Computed properties of CaZn3Ge (P4mm)

CaZn3Ge was modelled from CaPd3Ge (P4mm; itself a constructed crystal) by replacing Pd by Zn.

How was it computed?
Structure relaxed by r2SCAN in a DFT program. Relaxed separately: the hybrid HSE06.

Computing times, on virtual CPUs of a shared AMD EPYC server
Method | k-points | One run
r2SCAN | 10×10×7 | 56 s on 1 CPU
HSE06 | 8×8×6 | 61 s on 4 CPUs
One run is the wall time to compute the 5-atom cell from scratch, at fixed geometry with those k-points, plus any analysis of its bands, orbitals and charges, which differs between methods.

The plasma energy is the unscreened one, from the bands' slopes on the Fermi surface, which was sampled on a fine grid of its own, and not on the k-mesh. It is not the plasmon's energy, which is shifted by transitions between bands. Among metals that have been measured, Drude fits to optical data mostly come within 10% of such values for simple and noble metals. They are up to about 40% lower for transition metals and their compounds, and lower still for strongly correlated ones. The mean over directions is a root mean square. The resistivity is only the part that phonons cause in a perfect, ordered crystal, by the Boltzmann equation with harmonic phonons and no thermal expansion. In tests, half of 74 compounds measured 1.1 to 2 times r2SCAN's value, or 1.2 to 2.1 times PBEsol's, in part from their defects. A quarter measured more, carbides often several times as much, and a few about a third less than was computed. The mean over directions is the inverse of the mean conductivity, and is near a polycrystal's value. HSE06 tends to make a metal's bands too wide and its moments too large, so a GGA is often nearer to measurement.

Where are the atoms?
The crystal is tetragonal (P4mm). Its primitive cell in JSON:
{"lattice_angstrom": [[4.0901, 0.0, 0.0], [0.0, 4.0901, 0.0], [0.0, 0.0, 5.5418]], "species": ["Ca", "Ge", "Zn", "Zn", "Zn"], "fractional": [[0.0, 0.0, 0.9526], [0.5, 0.5, 0.7345], [0.5, 0.5, 0.1841], [0.5, 0.0, 0.4547], [0.0, 0.5, 0.4547]]}

What does the calculation predict?
Property | r2SCAN | HSE06
Formation energy (eV/atom) | −0.328 | −0.282
Volume per atom (Å³) | 18.54 | 19.25
Resistivity from phonons at 300 K (mean over directions), in μΩ cm | 16.5 | n/a
Drude plasma energy (mean over directions), in eV | 5.42 | n/a

It has no band gap in r2SCAN. It has none in HSE06 either.

What is known of its stability?
At 0 K, r2SCAN finds no imaginary vibration in a supercell of 90 atoms.